Relaxed surfaces of Rb2Cr4O7 (P21/m)

Miller indices refer to the conventional cell with roughly a = 9.9 Å, b = 3.0 Å, c = 10.6 Å, beta = 95.7°. A slab's termination, or an adsorbate's site, needn't be the most stable one. Unless it was free, the lattice is the bulk crystal's, which may come from another functional.

A (10-1) slab with H added as an adsorbate (Cr16HO28Rb8, net moment 1 μB), relaxed in RPBE with the first 28 atoms held:
53
Lattice="6.1758 0 0 0 13.7279 0 0 0 22.8946" pbc="T T F"
Rb 2.316 3.47 6.697
Rb 5.404 3.47 6.697
O 0.772 5.776 6.836
O 3.86 5.776 6.836
O 2.316 12.732 7.007
O 5.404 12.732 7.007
Cr 2.316 6.666 7.627
Cr 5.404 6.666 7.627
Cr 0.772 13.475 7.868
Cr 3.86 13.475 7.868
O 0.772 7.942 8.214
O 3.86 7.942 8.214
Rb 2.316 10.267 8.155
Rb 5.404 10.267 8.155
O 2.316 0.973 8.584
O 5.404 0.973 8.584
O 0.772 3.355 9.134
O 3.86 3.355 9.134
O 2.316 6.024 9.487
O 5.404 6.024 9.487
O 0.772 12.567 9.624
O 3.86 12.567 9.624
Cr 2.316 2.435 9.963
Cr 5.404 2.435 9.963
Cr 0.772 7.385 10.09
Cr 3.86 7.385 10.09
Cr 2.316 13.636 10.297
Cr 5.404 13.636 10.297
Cr 0.772 4.856 10.412
Cr 3.865 4.87 10.432
O 2.316 8.431 10.702
O 5.387 8.438 10.749
O 0.771 1.262 10.898
O 3.859 1.258 10.914
O 2.315 3.939 11.254
O 5.408 3.935 11.254
Rb 3.81 10.686 11.682
O 0.777 6.303 11.833
O 3.893 6.347 11.85
O 2.299 13.029 12.173
O 5.408 13.026 12.171
Cr 5.519 7.515 12.511
Cr 0.767 0.6 12.747
Cr 2.29 7.379 12.66
Cr 3.856 0.563 12.762
O 3.901 8.49 13.494
O 2.308 1.45 13.576
O 5.404 1.446 13.578
O 0.721 8.158 13.551
Rb 0.745 10.948 13.645
Rb 0.772 3.812 13.681
Rb 3.858 3.775 13.654
H 3.975 8.321 14.446
